Relaxed crystal structures

DyICl2 (C2/m), relaxed in optB86b-vdW:
{"group": "C2/m", "cell": {"a": 6.702, "b": 12.838, "c": 6.428, "beta": 100.55}, "sites": [["Dy", "4g", 0, 0.1682, 0], ["I", "4i", 0.2233, 0, 0.278], ["Cl", "8j", 0.2813, 0.1884, 0.7648]]}

Dy7InI8Cl16 (P2), relaxed in optB86b-vdW:
{"group": "P2", "cell": {"a": 8.354, "b": 12.753, "c": 10.11, "beta": 92.07}, "sites": [["In", "1a", 0, 0.1609, 0], ["Dy", "1a", 0, 0.832, 0], ["Dy", "1d", 0.5, 0.1699, 0.5], ["Dy", "1d", 0.5, 0.8321, 0.5], ["Dy", "2e", 0.2439, 0.3277, 0.7554], ["Dy", "2e", 0.2501, 0.6665, 0.7501], ["I", "2e", 0.2495, 0.0063, 0.0243], ["I", "2e", 0.7516, 0, 0.5261], ["I", "2e", 0.4985, 0.4965, 0.7822], ["I", "2e", 0.0038, 0.4996, 0.2748], ["Cl", "2e", 0.0208, 0.1806, 0.7468], ["Cl", "2e", 0.0228, 0.812, 0.7424], ["Cl", "2e", 0.5217, 0.188, 0.2415], ["Cl", "2e", 0.5226, 0.812, 0.2416], ["Cl", "2e", 0.2678, 0.3108, 0.496], ["Cl", "2e", 0.2738, 0.6862, 0.4926], ["Cl", "2e", 0.7841, 0.3082, 0.9874], ["Cl", "2e", 0.7699, 0.6912, 0.9911]]}

Dy15Mg2I15Cl32 (P1), relaxed in optB86b-vdW:
{"group": "P1", "cell": {"a": 16.53, "b": 12.671, "c": 10.24, "alpha": 89.98, "beta": 92.53, "gamma": 90.03}, "sites": [["Mg", "1a", 0.0001, 0.1717, 0.0004], ["Mg", "1a", 0.3969, 0.0041, 0.6455], ["Dy", "1a", 0.5026, 0.1704, 0.0047], ["Dy", "1a", -0.0003, 0.8438, 0.0006], ["Dy", "1a", 0.5028, 0.8289, 0.0038], ["Dy", "1a", 0.2436, 0.172, 0.5052], ["Dy", "1a", 0.7527, 0.1715, 0.4939], ["Dy", "1a", 0.2474, 0.8323, 0.5052], ["Dy", "1a", 0.751, 0.8307, 0.4951], ["Dy", "1a", 0.1187, 0.3253, 0.7669], ["Dy", "1a", 0.6245, 0.3309, 0.742], ["Dy", "1a", 0.1235, 0.6678, 0.7586], ["Dy", "1a", 0.6245, 0.6687, 0.7429], ["Dy", "1a", 0.3738, 0.3293, 0.2536], ["Dy", "1a", 0.8809, 0.3239, 0.2355], ["Dy", "1a", 0.374, 0.6707, 0.2534], ["Dy", "1a", 0.8761, 0.6674, 0.2436], ["I", "1a", 0.1264, 0.0081, 0.0239], ["I", "1a", 0.6284, -0.0002, 0.0254], ["I", "1a", 0.3736, -0.0003, 0.9568], ["I", "1a", 0.8741, 0.0084, 0.9739], ["I", "1a", 0.8768, -0.0002, 0.5245], ["I", "1a", 0.1217, -0.0003, 0.4761], ["I", "1a", 0.6213, 0.0008, 0.474], ["I", "1a", 0.2502, 0.4974, 0.7795], ["I", "1a", 0.7506, 0.4997, 0.7705], ["I", "1a", 0.2474, 0.5001, 0.2341], ["I", "1a", 0.7501, 0.4966, 0.2181], ["I", "1a", 0.0033, 0.4997, 0.2769], ["I", "1a", 0.5011, 0.5001, 0.2775], ["I", "1a", 0.4954, 0.4998, 0.7212], ["I", "1a", 0.9966, 0.5002, 0.7248], ["Cl", "1a", 0.01, 0.18, 0.7561], ["Cl", "1a", 0.5071, 0.1782, 0.7435], ["Cl", "1a", 0.0108, 0.8142, 0.7449], ["Cl", "1a", 0.508, 0.821, 0.7438], ["Cl", "1a", 0.4893, 0.1824, 0.2573], ["Cl", "1a", 0.991, 0.1795, 0.2443], ["Cl", "1a", 0.4895, 0.8178, 0.2566], ["Cl", "1a", 0.9897, 0.8142, 0.2558], ["Cl", "1a", 0.2644, 0.1774, 0.2514], ["Cl", "1a", 0.7576, 0.1871, 0.2398], ["Cl", "1a", 0.2645, 0.823, 0.2505], ["Cl", "1a", 0.7581, 0.8115, 0.2413], ["Cl", "1a", 0.2425, 0.1878, 0.7596], ["Cl", "1a", 0.7378, 0.1873, 0.7503], ["Cl", "1a", 0.2426, 0.8121, 0.7591], ["Cl", "1a", 0.738, 0.8131, 0.7516], ["Cl", "1a", 0.1322, 0.313, 0.5035], ["Cl", "1a", 0.6319, 0.3118, 0.4892], ["Cl", "1a", 0.1368, 0.6874, 0.4994], ["Cl", "1a", 0.6315, 0.6887, 0.49], ["Cl", "1a", 0.3692, 0.302, 0.5091], ["Cl", "1a", 0.8668, 0.3127, 0.4971], ["Cl", "1a", 0.3708, 0.6993, 0.5086], ["Cl", "1a", 0.8637, 0.6854, 0.5014], ["Cl", "1a", 0.3848, 0.3108, 0.9984], ["Cl", "1a", 0.8903, 0.3112, 0.986], ["Cl", "1a", 0.3847, 0.6886, 0.9981], ["Cl", "1a", 0.8863, 0.6908, 0.9913], ["Cl", "1a", 0.1119, 0.3105, 0.0156], ["Cl", "1a", 0.6137, 0.3157, -0.0012], ["Cl", "1a", 0.1153, 0.6921, 0.01], ["Cl", "1a", 0.6141, 0.6836, -0.0002]]}

Dy15Mg2I16Cl31 (P1), relaxed in optB86b-vdW:
{"group": "P1", "cell": {"a": 16.736, "b": 12.783, "c": 10.064, "alpha": 90.18, "beta": 92.18, "gamma": 90.14}, "sites": [["Mg", "1a", 0.0009, 0.1723, 0.0024], ["Mg", "1a", 0.1396, 0.6708, 0.0878], ["Dy", "1a", 0.5, 0.1671, -0.004], ["Dy", "1a", -0.0083, 0.8504, -0.0044], ["Dy", "1a", 0.5, 0.8323, -0.0017], ["Dy", "1a", 0.2457, 0.1703, 0.5034], ["Dy", "1a", 0.7544, 0.1705, 0.4975], ["Dy", "1a", 0.2472, 0.8322, 0.5069], ["Dy", "1a", 0.7525, 0.8324, 0.4984], ["Dy", "1a", 0.1187, 0.323, 0.7649], ["Dy", "1a", 0.626, 0.3317, 0.7475], ["Dy", "1a", 0.1195, 0.6655, 0.7521], ["Dy", "1a", 0.6265, 0.668, 0.749], ["Dy", "1a", 0.3759, 0.3259, 0.2514], ["Dy", "1a", 0.8819, 0.3233, 0.2381], ["Dy", "1a", 0.3812, 0.6678, 0.2575], ["Dy", "1a", 0.8762, 0.666, 0.2456], ["I", "1a", 0.1234, 0.0023, 0.0268], ["I", "1a", 0.6257, -0.0001, 0.0254], ["I", "1a", 0.3732, -0.0012, 0.9729], ["I", "1a", 0.8713, 0.0126, 0.9761], ["I", "1a", 0.373, 0, 0.5219], ["I", "1a", 0.878, 0, 0.525], ["I", "1a", 0.1226, -0.0019, 0.4726], ["I", "1a", 0.6272, 0.0007, 0.4723], ["I", "1a", 0.2445, 0.5007, 0.7962], ["I", "1a", 0.7515, 0.5002, 0.7775], ["I", "1a", 0.2491, 0.5012, 0.2311], ["I", "1a", 0.754, 0.496, 0.2207], ["I", "1a", 0.0054, 0.5011, 0.2733], ["I", "1a", 0.5017, 0.497, 0.2773], ["I", "1a", 0.4994, 0.5001, 0.724], ["I", "1a", 0.9963, 0.4976, 0.7313], ["Cl", "1a", 0.0117, 0.1778, 0.7558], ["Cl", "1a", 0.5111, 0.1876, 0.7381], ["Cl", "1a", 0.0107, 0.8124, 0.7424], ["Cl", "1a", 0.5114, 0.8113, 0.7405], ["Cl", "1a", 0.4885, 0.185, 0.2577], ["Cl", "1a", 0.9907, 0.1802, 0.2482], ["Cl", "1a", 0.4884, 0.8165, 0.2604], ["Cl", "1a", 0.9961, 0.8057, 0.2525], ["Cl", "1a", 0.2595, 0.1887, 0.2433], ["Cl", "1a", 0.7617, 0.1884, 0.2382], ["Cl", "1a", 0.2546, 0.7991, 0.2405], ["Cl", "1a", 0.7645, 0.812, 0.239], ["Cl", "1a", 0.2397, 0.1883, 0.762], ["Cl", "1a", 0.7393, 0.1893, 0.7565], ["Cl", "1a", 0.2354, 0.81, 0.7628], ["Cl", "1a", 0.7398, 0.8123, 0.7578], ["Cl", "1a", 0.1335, 0.3126, 0.5006], ["Cl", "1a", 0.6382, 0.3123, 0.4891], ["Cl", "1a", 0.1359, 0.6845, 0.4939], ["Cl", "1a", 0.6378, 0.6878, 0.4901], ["Cl", "1a", 0.3614, 0.3134, 0.5097], ["Cl", "1a", 0.8687, 0.3113, 0.5021], ["Cl", "1a", 0.3626, 0.6894, 0.5131], ["Cl", "1a", 0.8663, 0.6885, 0.5053], ["Cl", "1a", 0.3864, 0.3117, 0.9925], ["Cl", "1a", 0.8934, 0.3107, 0.9848], ["Cl", "1a", 0.3858, 0.6869, 0.9976], ["Cl", "1a", 0.8902, 0.6886, 0.9885], ["Cl", "1a", 0.1112, 0.3078, 0.019], ["Cl", "1a", 0.6127, 0.3116, 0.0071], ["Cl", "1a", 0.6128, 0.6881, 0.0088]]}

Ca2Dy15I16Cl31 (P1), relaxed in optB86b-vdW:
{"group": "P1", "cell": {"a": 17.179, "b": 12.903, "c": 9.773, "alpha": 90.16, "beta": 92.53, "gamma": 90.17}, "sites": [["Ca", "1a", 0.0004, 0.1672, 0.0005], ["Ca", "1a", 0.1223, 0.675, 0.1896], ["Dy", "1a", 0.5002, 0.1655, -0.004], ["Dy", "1a", 0.9928, 0.8383, 0.9746], ["Dy", "1a", 0.5001, 0.8329, -0.0015], ["Dy", "1a", 0.2473, 0.1691, 0.5022], ["Dy", "1a", 0.7516, 0.1689, 0.5026], ["Dy", "1a", 0.2497, 0.833, 0.5142], ["Dy", "1a", 0.7507, 0.834, 0.4994], ["Dy", "1a", 0.1223, 0.3303, 0.7568], ["Dy", "1a", 0.625, 0.3329, 0.7495], ["Dy", "1a", 0.1205, 0.6672, 0.7807], ["Dy", "1a", 0.625, 0.6671, 0.7481], ["Dy", "1a", 0.3778, 0.3243, 0.2521], ["Dy", "1a", 0.8749, 0.3244, 0.2437], ["Dy", "1a", 0.3817, 0.6666, 0.2574], ["Dy", "1a", 0.8696, 0.6667, 0.2411], ["I", "1a", 0.1218, 0.9888, 0.0273], ["I", "1a", 0.6226, -0.0005, 0.0267], ["I", "1a", 0.3765, -0.0016, 0.9724], ["I", "1a", 0.8703, 1.0005, 0.9752], ["I", "1a", 0.3717, 0, 0.5235], ["I", "1a", 0.8732, 0.0008, 0.5264], ["I", "1a", 0.1277, -0.0026, 0.4699], ["I", "1a", 0.628, 0.0001, 0.4736], ["I", "1a", 0.2456, 0.5035, 0.7875], ["I", "1a", 0.7469, 0.5008, 0.7756], ["I", "1a", 0.2547, 0.4989, 0.2263], ["I", "1a", 0.7518, 0.4982, 0.2246], ["I", "1a", -0.0024, 0.5024, 0.2826], ["I", "1a", 0.4988, 0.4969, 0.2801], ["I", "1a", 0.5016, 0.4997, 0.7228], ["I", "1a", 1.0015, 0.5005, 0.7241], ["Cl", "1a", 0.0167, 0.1892, 0.7281], ["Cl", "1a", 0.5138, 0.1885, 0.7322], ["Cl", "1a", 0.0142, 0.809, 0.7161], ["Cl", "1a", 0.5133, 0.8098, 0.734], ["Cl", "1a", 0.4871, 0.1848, 0.2647], ["Cl", "1a", 0.985, 0.1918, 0.2738], ["Cl", "1a", 0.4856, 0.8147, 0.2673], ["Cl", "1a", 0.9939, 0.7994, 0.2496], ["Cl", "1a", 0.2645, 0.1883, 0.2349], ["Cl", "1a", 0.7614, 0.1874, 0.2353], ["Cl", "1a", 0.2587, 0.7995, 0.2374], ["Cl", "1a", 0.7644, 0.8136, 0.232], ["Cl", "1a", 0.2367, 0.1894, 0.7662], ["Cl", "1a", 0.7345, 0.1903, 0.7674], ["Cl", "1a", 0.2351, 0.8091, 0.7745], ["Cl", "1a", 0.7354, 0.8102, 0.7641], ["Cl", "1a", 0.1434, 0.3166, 0.4864], ["Cl", "1a", 0.6381, 0.3089, 0.4846], ["Cl", "1a", 0.1401, 0.6891, 0.4863], ["Cl", "1a", 0.639, 0.6903, 0.4828], ["Cl", "1a", 0.3615, 0.3094, 0.5163], ["Cl", "1a", 0.8576, 0.3154, 0.514], ["Cl", "1a", 0.3607, 0.6895, 0.5195], ["Cl", "1a", 0.8615, 0.6914, 0.5079], ["Cl", "1a", 0.39, 0.3095, 0.9862], ["Cl", "1a", 0.8884, 0.3181, 0.9846], ["Cl", "1a", 0.3893, 0.6882, 0.9915], ["Cl", "1a", 0.8868, 0.6851, 0.9785], ["Cl", "1a", 0.1138, 0.3161, 0.0182], ["Cl", "1a", 0.6091, 0.3104, 0.0152], ["Cl", "1a", 0.6098, 0.6896, 0.0147]]}

Dy15Mg2I16Cl31 (P1), relaxed in optB86b-vdW:
{"group": "P1", "cell": {"a": 13.358, "b": 12.759, "c": 12.854, "alpha": 90.08, "beta": 100.67, "gamma": 89.98}, "sites": [["Mg", "1a", 0.5026, 0.1692, 0.0025], ["Mg", "1a", 0.0821, 0.3933, 0.1351], ["Dy", "1a", 0.9991, 0.1704, 0.9953], ["Dy", "1a", 0.0037, 0.8325, 0.0015], ["Dy", "1a", 0.5034, 0.8435, 0.0026], ["Dy", "1a", 0.2657, 0.3234, 0.9911], ["Dy", "1a", 0.2565, 0.6693, -0.0025], ["Dy", "1a", 0.7386, 0.3219, -0.0007], ["Dy", "1a", 0.7499, 0.6712, -0.0015], ["Dy", "1a", -0.0023, 0.1674, 0.4997], ["Dy", "1a", -0.0021, 0.8321, 0.4987], ["Dy", "1a", 0.5004, 0.1667, 0.5001], ["Dy", "1a", 0.5001, 0.8329, 0.499], ["Dy", "1a", 0.2514, 0.3277, 0.505], ["Dy", "1a", 0.2506, 0.6719, 0.5013], ["Dy", "1a", 0.7481, 0.3325, 0.5019], ["Dy", "1a", 0.7484, 0.6675, 0.4998], ["I", "1a", 0.1146, 0.0054, 0.1379], ["I", "1a", 0.613, 0.0085, 0.14], ["I", "1a", 0.3519, 0.4955, 0.1444], ["I", "1a", 0.8649, 0.4967, 0.1386], ["I", "1a", 0.8888, -0.0008, 0.8608], ["I", "1a", 0.3898, 0.0069, 0.8665], ["I", "1a", 0.6407, 0.4998, 0.8617], ["I", "1a", 0.141, 0.4982, 0.863], ["I", "1a", 0.1131, -0.0003, 0.6374], ["I", "1a", 0.6123, -0.0007, 0.6398], ["I", "1a", 0.3597, 0.5009, 0.6394], ["I", "1a", 0.8619, 0.5008, 0.6405], ["I", "1a", 0.8863, 0.0001, 0.3589], ["I", "1a", 0.387, -0.0001, 0.3596], ["I", "1a", 0.6368, 0.4994, 0.3596], ["I", "1a", 0.1323, 0.4974, 0.3625], ["Cl", "1a", 0.1406, 0.1884, 0.8805], ["Cl", "1a", 0.1437, 0.8127, 0.8829], ["Cl", "1a", 0.638, 0.1761, 0.8892], ["Cl", "1a", 0.644, 0.8157, 0.8829], ["Cl", "1a", 0.4049, 0.3099, 0.881], ["Cl", "1a", 0.3981, 0.6896, 0.8847], ["Cl", "1a", 0.8868, 0.3134, 0.8833], ["Cl", "1a", 0.8944, 0.688, 0.8838], ["Cl", "1a", 0.8688, 0.1952, 0.1231], ["Cl", "1a", 0.8642, 0.8106, 0.1197], ["Cl", "1a", 0.3642, 0.184, 0.1129], ["Cl", "1a", 0.3629, 0.8106, 0.1202], ["Cl", "1a", 0.1129, 0.6849, 0.1166], ["Cl", "1a", 0.6028, 0.3106, 0.1164], ["Cl", "1a", 0.6122, 0.6905, 0.1173], ["Cl", "1a", 0.1371, 0.1922, 0.3791], ["Cl", "1a", 0.1383, 0.8105, 0.3799], ["Cl", "1a", 0.6406, 0.1882, 0.3834], ["Cl", "1a", 0.64, 0.8119, 0.3815], ["Cl", "1a", 0.3891, 0.312, 0.3842], ["Cl", "1a", 0.3896, 0.6868, 0.3825], ["Cl", "1a", 0.8894, 0.3136, 0.3841], ["Cl", "1a", 0.8894, 0.6866, 0.3818], ["Cl", "1a", 0.8584, 0.1873, 0.6183], ["Cl", "1a", 0.8581, 0.8127, 0.617], ["Cl", "1a", 0.3584, 0.1833, 0.6181], ["Cl", "1a", 0.3584, 0.8144, 0.6175], ["Cl", "1a", 0.1077, 0.3115, 0.6185], ["Cl", "1a", 0.1075, 0.687, 0.6161], ["Cl", "1a", 0.6076, 0.3117, 0.6195], ["Cl", "1a", 0.6076, 0.6875, 0.6173]]}
